Relaxed structures: Fd-3m Si(110) on Cmcm La3TaO7(001)

2 cells of Si(110) on 1 of La3TaO7(001), with [1-12] along [1-10]; the film is strained by +2.8% and −2.0% in the plane and −0.5% along its normal. The learned potential PET-MAD placed the film on the substrate, for up to three pairs of terminations. DFT then relaxed up to 6 Å on each side of the interface, with the rest of the substrate held and the rest of the film rigid, and the same atoms of each slab alone.

The interface (H4La15O35Si48Ta5), relaxed in r2SCAN+rVV10:
107
Lattice="6.7355 0 0 2.5273 6.2433 0 0 0 56" pbc="T T F"
La 3.519 0.588 7.341
O 1.303 1.067 7.298
O 4.942 2.657 7.266
La 7.394 3.206 7.349
O 7.79 5.439 7.3
O 2.672 3.551 8.832
O 4.972 5.099 8.829
La 2.635 6.086 9.034
Ta 4.609 3.154 9.098
O 4.149 1.249 9.465
O 6.547 2.858 9.47
O 1.314 0.623 11.04
O 8.193 5.261 11.036
La 1.709 2.925 11.081
O 4.334 3.562 11.072
La 5.91 5.756 11.083
O 4.259 1.185 12.719
O 6.566 2.741 12.719
La 0 0 12.986
Ta 4.631 3.122 12.986
O 2.697 3.503 13.253
O 5.004 5.058 13.253
La 3.373 0.456 14.923
O 1.095 0.97 14.923
O 4.904 2.717 14.923
La 7.574 3.288 14.923
O 7.953 5.592 14.923
O 2.697 3.503 16.594
O 5.004 5.058 16.594
La 0 0 16.861
Ta 4.631 3.122 16.861
O 4.259 1.185 17.127
O 6.566 2.741 17.127
O 1.31 0.651 18.798
La 1.688 2.955 18.798
O 4.358 3.527 18.798
O 8.168 5.273 18.798
La 5.89 5.787 18.798
O 4.258 1.188 20.403
O 6.564 2.782 20.522
La 6.716 0.076 20.727
Ta 4.605 3.132 20.738
O 2.685 3.444 21.037
O 4.934 5.068 20.977
La 3.351 0.491 22.604
O 7.989 5.7 22.618
O 4.869 2.517 22.67
O 1.083 1.019 22.756
La 7.529 3.379 22.756
O 5.636 4.701 23.727
O 2.833 3.937 24.059
Ta 4.544 3.364 24.467
La 9.213 6.231 24.561
O 3.626 1.591 25.067
O 6.289 2.337 25.092
Si 2.633 1.292 26.404
Si 7.218 2.502 26.534
Si 7.285 4.8 26.558
Si 4.942 5.142 26.564
Si 6.007 1.509 28.392
Si 3.716 2.181 28.388
Si 3.795 4.543 28.499
Si 8.364 5.416 28.518
Si 2.58 1.44 30.343
Si 7.108 2.267 30.349
Si 7.208 4.609 30.389
Si 4.983 5.337 30.375
Si 5.947 1.469 32.275
Si 3.729 2.243 32.275
Si 3.842 4.59 32.275
Si 8.361 5.364 32.275
Si 2.579 1.469 34.185
Si 7.097 2.243 34.185
Si 7.21 4.59 34.185
Si 4.993 5.364 34.185
Si 5.947 1.469 36.096
Si 3.729 2.243 36.096
Si 3.842 4.59 36.096
Si 8.361 5.364 36.096
Si 2.579 1.469 38.006
Si 7.097 2.243 38.006
Si 7.21 4.59 38.006
Si 4.993 5.364 38.006
Si 5.947 1.469 39.917
Si 3.729 2.243 39.917
Si 3.842 4.59 39.917
Si 8.361 5.364 39.917
Si 2.579 1.469 41.827
Si 7.097 2.243 41.827
Si 7.21 4.59 41.827
Si 4.993 5.364 41.827
Si 5.947 1.466 43.73
Si 3.732 2.244 43.729
Si 3.843 4.587 43.73
Si 8.363 5.365 43.729
Si 2.579 1.463 45.63
Si 7.105 2.243 45.63
Si 7.21 4.585 45.63
Si 5.001 5.365 45.63
Si 5.937 1.456 47.506
Si 3.749 2.25 47.506
Si 3.833 4.578 47.506
Si 8.38 5.372 47.506
H 6.625 1.919 48.749
H 4.521 5.041 48.749
H 3.06 1.79 48.751
H 7.691 4.912 48.751

The strained slab of Fd-3m Si(110) alone (H4Si48), relaxed in r2SCAN+rVV10:
52
Lattice="6.7355 0 0 2.5273 6.2433 0 0 0 35.84" pbc="T T F"
Si 6.996 2.19 6.742
Si 4.892 5.312 6.742
Si 2.259 1.268 7.44
Si 6.891 4.389 7.441
Si 5.976 1.502 8.772
Si 3.781 2.293 8.828
Si 3.872 4.624 8.772
Si 8.412 5.415 8.828
Si 2.572 1.478 10.722
Si 7.087 2.252 10.713
Si 7.203 4.6 10.722
Si 4.983 5.374 10.713
Si 5.947 1.484 12.634
Si 3.73 2.258 12.634
Si 3.843 4.606 12.634
Si 8.361 5.38 12.634
Si 2.579 1.484 14.545
Si 7.097 2.258 14.545
Si 7.21 4.606 14.545
Si 4.993 5.38 14.545
Si 5.947 1.484 16.455
Si 3.73 2.258 16.455
Si 3.843 4.606 16.455
Si 8.361 5.38 16.455
Si 2.579 1.484 18.366
Si 7.097 2.258 18.366
Si 7.21 4.606 18.366
Si 4.993 5.38 18.366
Si 5.947 1.484 20.276
Si 3.73 2.258 20.276
Si 3.843 4.606 20.276
Si 8.361 5.38 20.276
Si 2.579 1.484 22.187
Si 7.097 2.258 22.187
Si 7.21 4.606 22.187
Si 4.993 5.38 22.187
Si 5.947 1.481 24.09
Si 3.732 2.259 24.089
Si 3.843 4.603 24.09
Si 8.364 5.381 24.089
Si 2.579 1.479 25.99
Si 7.105 2.259 25.99
Si 7.21 4.601 25.99
Si 5.001 5.38 25.99
Si 5.937 1.472 27.866
Si 3.749 2.266 27.866
Si 3.833 4.593 27.866
Si 8.381 5.387 27.866
H 3.06 1.806 29.11
H 6.625 1.935 29.109
H 7.691 4.927 29.11
H 4.521 5.057 29.109

The interface (H4La15O35Si48Ta5), relaxed in r2SCAN+rVV10:
107
Lattice="6.7355 0 0 2.5273 6.2433 0 0 0 56" pbc="T T F"
O 4.205 1.31 7.163
O 6.467 2.835 7.174
La 2.646 6.072 7.465
Ta 4.634 3.112 7.576
O 2.695 3.694 7.591
O 4.831 5.125 7.598
La 3.385 0.312 9.186
La 7.707 3.225 9.187
O 1.088 0.894 9.264
O 8.033 5.574 9.258
O 4.884 2.718 9.383
O 2.713 3.517 11.029
O 4.992 5.045 11.024
Ta 4.653 3.091 11.328
La 2.553 6.205 11.274
O 4.268 1.169 11.532
O 6.578 2.725 11.526
O 1.31 0.651 13.214
La 1.688 2.955 13.214
O 4.358 3.527 13.214
O 8.168 5.273 13.214
La 5.89 5.787 13.214
O 4.259 1.185 14.885
O 6.566 2.741 14.885
La 0 0 15.151
Ta 4.631 3.122 15.151
O 2.697 3.503 15.418
O 5.004 5.058 15.418
La 3.373 0.456 17.088
O 1.095 0.97 17.088
O 4.904 2.717 17.088
La 7.574 3.288 17.088
O 7.953 5.592 17.088
O 2.697 3.503 18.759
O 5.004 5.058 18.759
La 0 0 19.026
Ta 4.631 3.122 19.026
O 4.259 1.185 19.293
O 6.566 2.741 19.293
O 1.313 0.665 20.922
O 8.19 5.271 20.945
La 1.717 2.946 20.978
O 4.364 3.55 20.982
La 5.893 5.748 20.95
O 4.075 1.299 22.429
O 6.51 2.753 22.709
La 6.722 0.051 22.855
Ta 4.585 3.113 22.913
O 4.776 5.09 23.139
O 2.651 3.398 23.238
O 7.538 5.503 24.029
La 3.271 0.465 24.63
O 4.809 2.33 24.888
La 7.608 3.486 24.865
O 1.005 1.081 25.032
Si 0.407 0.884 26.624
Si 5.205 2.266 26.58
Si 2.987 4.825 26.714
Si 5.317 4.553 26.811
Si 3.948 1.282 28.445
Si 1.678 1.917 28.456
Si 1.859 4.255 28.656
Si 6.459 5.19 28.69
Si 0.588 1.18 30.437
Si 5.119 2.023 30.414
Si 5.243 4.364 30.508
Si 3.019 5.08 30.507
Si 3.971 1.212 32.381
Si 1.754 1.986 32.381
Si 1.867 4.333 32.381
Si 6.385 5.107 32.381
Si 0.603 1.212 34.292
Si 5.122 1.986 34.292
Si 5.235 4.333 34.292
Si 3.018 5.107 34.292
Si 3.971 1.212 36.202
Si 1.754 1.986 36.202
Si 1.867 4.333 36.202
Si 6.385 5.107 36.202
Si 0.603 1.212 38.113
Si 5.122 1.986 38.112
Si 5.235 4.333 38.113
Si 3.018 5.107 38.112
Si 3.971 1.212 40.023
Si 1.754 1.986 40.023
Si 1.867 4.333 40.023
Si 6.385 5.107 40.023
Si 0.603 1.212 41.934
Si 5.122 1.986 41.934
Si 5.235 4.333 41.934
Si 3.018 5.107 41.934
Si 3.971 1.209 43.837
Si 1.756 1.987 43.836
Si 1.867 4.33 43.837
Si 6.388 5.108 43.836
Si 0.603 1.206 45.737
Si 5.129 1.986 45.736
Si 5.234 4.328 45.737
Si 3.025 5.108 45.736
Si 3.961 1.199 47.612
Si 1.774 1.993 47.612
Si 1.857 4.321 47.612
Si 6.405 5.115 47.612
H 1.084 1.533 48.857
H 4.65 1.663 48.855
H 5.716 4.655 48.857
H 2.546 4.784 48.855
